Relaxed structures from a DFT study of cyclo[C(CH2CH3)(SiH3)CHCHCHCH] adsorbed on Ni/Si-terminated NiSi(010) (axes b < a < c)

They can include metastable forms and reference structures, such as a clean host or a free molecule. Learned potentials proposed many of the starting structures, and made any amorphous part.

A slab (C7H12Ni40Si41), relaxed in rev-vdW-DF2 with the first 32 atoms held:
100
Lattice="11.2008 0 0 -5.6004 10.3126 0 0 0 25" pbc="T T F"
Ni 1.742 0.04 6
Ni 7.342 0.04 6
Si -0.473 0.931 6
Si 5.128 0.931 6
Ni 1.058 2.618 6
Ni 6.659 2.618 6
Si 3.273 3.509 6
Si 8.873 3.509 6
Ni 1.742 5.196 6
Ni 7.343 5.196 6
Si -0.473 6.087 6
Si 5.128 6.087 6
Ni 1.058 7.774 6
Ni 6.659 7.774 6
Si -2.328 8.666 6
Si 3.273 8.666 6
Si 2.328 1.647 7.682
Si 7.928 1.647 7.682
Ni -1.058 2.538 7.682
Ni 4.542 2.538 7.682
Si 0.473 4.225 7.682
Si 6.073 4.225 7.682
Ni -1.742 5.117 7.682
Ni 3.858 5.117 7.682
Si -3.273 6.803 7.682
Si 2.328 6.803 7.682
Ni -1.058 7.695 7.682
Ni 4.542 7.695 7.682
Si 0.473 9.382 7.682
Si 6.073 9.382 7.682
Ni -1.742 10.273 7.682
Ni 3.858 10.273 7.682
Ni 7.348 0.05 9.344
Si 5.168 0.947 9.319
Si -0.443 0.96 9.324
Ni 1.058 2.651 9.341
Si 3.245 3.541 9.329
Ni 7.354 5.204 9.338
Si 5.137 6.084 9.348
Si 3.236 8.649 9.323
Ni 1.755 0.055 9.358
Ni 6.69 2.652 9.392
Si 8.892 3.523 9.357
Ni 1.727 5.211 9.357
Si -0.485 6.069 9.371
Ni 1.038 7.768 9.381
Ni 6.664 7.771 9.361
Si -2.336 8.649 9.362
Ni 4.552 2.574 10.934
Ni 3.869 10.261 10.941
Ni 3.873 0.003 10.972
Si 7.982 1.645 11.035
Si 2.338 1.7 11.034
Ni -1.038 2.525 11.044
Ni 3.855 5.131 11.048
Ni 4.51 7.699 10.992
Si 0.439 9.383 11.019
Si 6.054 9.361 10.983
Si 0.485 4.214 11.098
Si 6.095 4.298 11.065
Ni -1.722 5.073 11.089
Si -3.272 6.724 11.075
Si 2.309 6.752 11.067
Ni -1.085 7.678 11.062
Ni 1.739 0.077 12.497
Ni 7.334 0.077 12.542
Ni 6.657 2.66 12.476
Ni 1.067 7.822 12.537
Ni 6.67 7.842 12.537
Si -0.385 0.854 12.581
Si 5.189 0.943 12.633
Si 3.287 3.461 12.628
Si 5.19 6.133 12.641
Si -2.386 8.719 12.605
Si 3.208 8.67 12.643
Si 8.833 3.472 12.724
Si -0.503 6.154 12.727
Ni 1.115 2.623 12.763
Ni 1.687 5.184 12.78
Ni 7.314 5.244 12.788
H 0.596 2.413 14.242
H 1.798 5.5 14.347
C -1.265 5.974 14.517
C 9.189 3.698 14.612
Si 0.915 4.038 14.613
C -2.776 5.943 14.596
C 7.982 4.628 14.728
H -3.355 6.817 14.891
H 7.023 4.319 15.148
C -0.85 4.601 15.126
H -0.845 6.828 15.072
H 9.089 2.749 15.161
H 1.709 3.689 15.831
C -0.92 4.62 16.679
H -0.634 3.617 17.042
H -1.973 4.766 16.981
H 1.001 5.614 17.055
H -0.405 6.697 17.149
C -0.053 5.677 17.364
H -0.084 5.547 18.455

A slab (C7H12Ni40Si41), relaxed in rev-vdW-DF2 with the first 32 atoms held:
100
Lattice="11.2008 0 0 -5.6004 10.3126 0 0 0 25" pbc="T T F"
Ni 1.742 0.04 6
Ni 7.342 0.04 6
Si -0.473 0.931 6
Si 5.128 0.931 6
Ni 1.058 2.618 6
Ni 6.659 2.618 6
Si 3.273 3.509 6
Si 8.873 3.509 6
Ni 1.742 5.196 6
Ni 7.343 5.196 6
Si -0.473 6.087 6
Si 5.128 6.087 6
Ni 1.058 7.774 6
Ni 6.659 7.774 6
Si -2.328 8.666 6
Si 3.273 8.666 6
Si 2.328 1.647 7.682
Si 7.928 1.647 7.682
Ni -1.058 2.538 7.682
Ni 4.542 2.538 7.682
Si 0.473 4.225 7.682
Si 6.073 4.225 7.682
Ni -1.742 5.117 7.682
Ni 3.858 5.117 7.682
Si -3.273 6.803 7.682
Si 2.328 6.803 7.682
Ni -1.058 7.695 7.682
Ni 4.542 7.695 7.682
Si 0.473 9.382 7.682
Si 6.073 9.382 7.682
Ni -1.742 10.273 7.682
Ni 3.858 10.273 7.682
Si 5.167 0.915 9.322
Ni 6.655 2.631 9.343
Si 3.247 3.538 9.327
Si 8.835 3.524 9.321
Ni 1.745 5.226 9.343
Si -0.441 6.119 9.328
Ni 6.648 7.786 9.338
Si -2.334 8.664 9.348
Ni 1.74 0.034 9.364
Ni 7.365 0.029 9.382
Si -0.462 0.914 9.361
Ni 1.048 2.638 9.359
Ni 7.313 5.225 9.39
Si 5.109 6.103 9.359
Ni 1.077 7.792 9.359
Si 3.288 8.646 9.375
Ni 4.533 2.524 10.943
Ni -1.752 5.154 10.933
Si 2.344 1.628 10.987
Si 7.958 1.647 11.021
Ni -1.073 2.573 10.974
Si 6.02 4.223 11.032
Si 0.458 4.274 11.032
Ni -1.053 7.707 11.046
Ni -1.709 10.283 10.994
Ni 3.839 5.106 11.051
Si 2.318 6.795 11.105
Si -3.296 6.876 11.062
Ni 4.524 7.651 11.094
Si 0.491 9.333 11.067
Si 6.073 9.303 11.076
Ni 3.886 10.26 11.065
Ni 1.733 0.104 12.539
Ni 7.33 0.089 12.543
Ni 1.059 2.656 12.503
Ni 6.667 2.66 12.544
Ni 7.348 5.236 12.471
Si 5.191 0.941 12.646
Si -0.41 0.981 12.607
Si 3.187 3.43 12.586
Si 8.812 3.518 12.634
Si -0.487 6.042 12.623
Si -2.39 8.71 12.637
Si 5.177 6.046 12.722
Si 3.3 8.736 12.732
Ni 1.675 5.194 12.761
Ni 1.11 7.769 12.783
Ni 6.685 7.824 12.791
H 2.142 4.969 14.257
H 1.033 8.088 14.345
C 4.056 8.527 14.522
C 4.829 6.258 14.609
Si 1.885 6.602 14.611
C 5.569 8.51 14.598
C 6.026 7.199 14.731
H -5.061 9.39 14.89
H 4.944 5.3 15.133
C 3.657 7.142 15.122
H 3.631 9.361 15.108
H 6.988 6.902 15.154
H 1.073 6.312 15.834
C 3.7 7.239 16.675
H 4.624 7.77 16.966
H 2.863 7.885 16.995
H 2.764 5.304 17.115
H 4.537 5.301 17.256
C 3.633 5.906 17.421
H 3.55 6.078 18.503

A slab (C7H12Ni40Si41), relaxed in rev-vdW-DF2 with the first 32 atoms held:
100
Lattice="11.2008 0 0 -5.6004 10.3126 0 0 0 25" pbc="T T F"
Ni 1.742 0.04 6
Ni 7.342 0.04 6
Si -0.473 0.931 6
Si 5.128 0.931 6
Ni 1.058 2.618 6
Ni 6.659 2.618 6
Si 3.273 3.509 6
Si 8.873 3.509 6
Ni 1.742 5.196 6
Ni 7.343 5.196 6
Si -0.473 6.087 6
Si 5.128 6.087 6
Ni 1.058 7.774 6
Ni 6.659 7.774 6
Si -2.328 8.666 6
Si 3.273 8.666 6
Si 2.328 1.647 7.682
Si 7.928 1.647 7.682
Ni -1.058 2.538 7.682
Ni 4.542 2.538 7.682
Si 0.473 4.225 7.682
Si 6.073 4.225 7.682
Ni -1.742 5.117 7.682
Ni 3.858 5.117 7.682
Si -3.273 6.803 7.682
Si 2.328 6.803 7.682
Ni -1.058 7.695 7.682
Ni 4.542 7.695 7.682
Si 0.473 9.382 7.682
Si 6.073 9.382 7.682
Ni -1.742 10.273 7.682
Ni 3.858 10.273 7.682
Ni 7.37 0.045 9.336
Si -0.45 0.91 9.344
Si 5.158 0.968 9.332
Si 8.841 3.529 9.329
Si -0.451 6.092 9.325
Ni 1.077 7.791 9.334
Ni 6.633 7.782 9.344
Si -2.376 8.662 9.314
Ni 1.736 0.046 9.38
Ni 1.075 2.619 9.387
Ni 6.657 2.656 9.388
Si 3.285 3.509 9.362
Ni 1.753 5.199 9.354
Ni 7.321 5.218 9.367
Si 5.119 6.096 9.361
Si 3.302 8.656 9.377
Ni -1.069 7.713 10.919
Ni -1.716 10.279 10.94
Si 7.939 1.606 11.032
Ni -1.067 2.518 10.953
Si 0.405 4.24 10.984
Ni -1.758 5.133 10.992
Ni 3.863 5.117 11.031
Si -3.279 6.824 11.04
Si 2.337 6.816 11.033
Si 0.474 9.38 10.991
Ni 3.893 10.259 11.043
Si 2.382 1.653 11.063
Ni 4.532 2.567 11.088
Si 6.076 4.266 11.119
Ni 4.537 7.671 11.141
Si 6.102 9.296 11.1
Ni 1.056 2.695 12.5
Ni 1.638 5.263 12.488
Ni 1.797 0.049 12.561
Ni 7.313 0.057 12.578
Si -0.339 0.928 12.614
Si 5.202 0.891 12.601
Ni 6.689 2.635 12.581
Si 8.816 3.442 12.584
Si -0.468 6.116 12.631
Ni 1.015 7.822 12.555
Si -2.275 8.666 12.626
Si 3.19 3.594 12.739
Ni 7.431 5.258 12.712
Si 5.152 6.036 12.711
Si 3.155 8.664 12.693
Ni 6.769 7.74 12.804
H 8.064 5.22 14.193
H 6.358 7.995 14.325
C 3.914 4.069 14.492
C 4.471 5.527 14.458
H 3.676 6.259 14.682
Si 7.118 6.506 14.712
C 5.026 3.297 15.129
H 3.007 4.008 15.127
H 5.015 2.211 15.234
C 5.63 5.572 15.502
C 5.96 4.108 15.66
H -3.103 6.994 15.736
H 4.109 7.91 16.097
H 6.837 3.763 16.215
H 5.763 8.271 16.631
C 5.195 6.167 16.866
C 4.873 7.661 16.85
H 4.313 5.599 17.213
H 5.994 5.972 17.603
H 4.488 7.982 17.829

A slab (C7H12Ni40Si41), relaxed in rev-vdW-DF2 with the first 32 atoms held:
100
Lattice="11.2008 0 0 -5.6004 10.3126 0 0 0 25" pbc="T T F"
Ni 1.742 0.04 6
Ni 7.342 0.04 6
Si -0.473 0.931 6
Si 5.128 0.931 6
Ni 1.058 2.618 6
Ni 6.659 2.618 6
Si 3.273 3.509 6
Si 8.873 3.509 6
Ni 1.742 5.196 6
Ni 7.343 5.196 6
Si -0.473 6.087 6
Si 5.128 6.087 6
Ni 1.058 7.774 6
Ni 6.659 7.774 6
Si -2.328 8.666 6
Si 3.273 8.666 6
Si 2.328 1.647 7.682
Si 7.928 1.647 7.682
Ni -1.058 2.538 7.682
Ni 4.542 2.538 7.682
Si 0.473 4.225 7.682
Si 6.073 4.225 7.682
Ni -1.742 5.117 7.682
Ni 3.858 5.117 7.682
Si -3.273 6.803 7.682
Si 2.328 6.803 7.682
Ni -1.058 7.695 7.682
Ni 4.542 7.695 7.682
Si 0.473 9.382 7.682
Si 6.073 9.382 7.682
Ni -1.742 10.273 7.682
Ni 3.858 10.273 7.682
Ni 1.77 0.044 9.335
Si 5.151 0.91 9.343
Si -0.442 0.968 9.332
Si 3.241 3.529 9.329
Si 5.149 6.092 9.326
Ni 1.033 7.782 9.345
Ni 6.677 7.791 9.335
Si 3.225 8.662 9.315
Ni 7.337 0.046 9.38
Ni 6.676 2.619 9.387
Ni 1.057 2.655 9.388
Si 8.885 3.509 9.362
Ni 1.721 5.218 9.367
Ni 7.353 5.199 9.354
Si -0.481 6.097 9.361
Si -2.298 8.656 9.377
Ni 4.531 7.713 10.92
Ni 3.885 10.279 10.94
Si 2.341 1.603 11.028
Ni 4.535 2.518 10.953
Si 6.006 4.241 10.984
Ni -1.738 5.117 11.029
Ni 3.842 5.133 10.994
Si -3.262 6.817 11.033
Si 2.32 6.825 11.044
Si 6.073 9.382 10.991
Ni -1.705 10.259 11.043
Si 7.983 1.653 11.062
Ni -1.069 2.567 11.087
Si 0.473 4.267 11.116
Ni -1.062 7.673 11.139
Si 0.504 9.295 11.102
Ni 6.661 2.696 12.5
Ni 7.24 5.263 12.488
Ni 1.711 0.058 12.577
Ni 7.4 0.05 12.562
Si -0.403 0.891 12.607
Si 5.265 0.93 12.612
Ni 1.086 2.631 12.569
Si 3.212 3.438 12.58
Si 5.133 6.117 12.631
Ni 6.616 7.823 12.554
Si 3.327 8.667 12.629
Si 8.797 3.596 12.741
Ni 1.827 5.254 12.711
Si -0.448 6.039 12.71
Si -2.445 8.666 12.691
Ni 1.169 7.742 12.812
H 2.445 5.182 14.192
H 0.759 7.989 14.342
C -1.696 4.089 14.495
C -1.138 5.546 14.456
H -1.931 6.285 14.668
Si 1.52 6.49 14.708
H 8.587 4.037 15.117
C -0.601 3.325 15.17
H -0.61 2.239 15.279
C 0.012 5.603 15.511
C 0.314 4.143 15.725
H 2.508 6.966 15.728
H 1.173 3.802 16.311
H -0.516 7.406 16.597
C -0.381 6.332 16.821
H -2.531 5.926 16.863
C -1.643 5.793 17.498
H 0.468 6.27 17.524
H -1.546 4.722 17.727
H -1.831 6.326 18.441
